Relaxed surfaces of Th2SCl2 (R-3m)

Miller indices refer to the conventional cell with roughly a = 4.0 Å, c = 28.2 Å. A slab's termination, or an adsorbate's site, needn't be the most stable one. Unless it was free, the lattice is the bulk crystal's, which may come from another functional.

A (0001) slab (4 Cl, 2 S and 4 Th atoms), relaxed in r2SCAN+rVV10:
10
Lattice="4.0356 0 0 -2.0178 3.4949 0 0 0 31.3878" pbc="T T F"
Cl 0 0 7.794
Th 2.018 1.165 9.568
S 0 2.33 11.052
Th 0 0 12.538
Cl 2.018 1.165 14.301
Cl 0 2.33 17.087
Th 0 0 18.85
S 2.018 1.165 20.336
Th 0 2.33 21.82
Cl 0 0 23.594
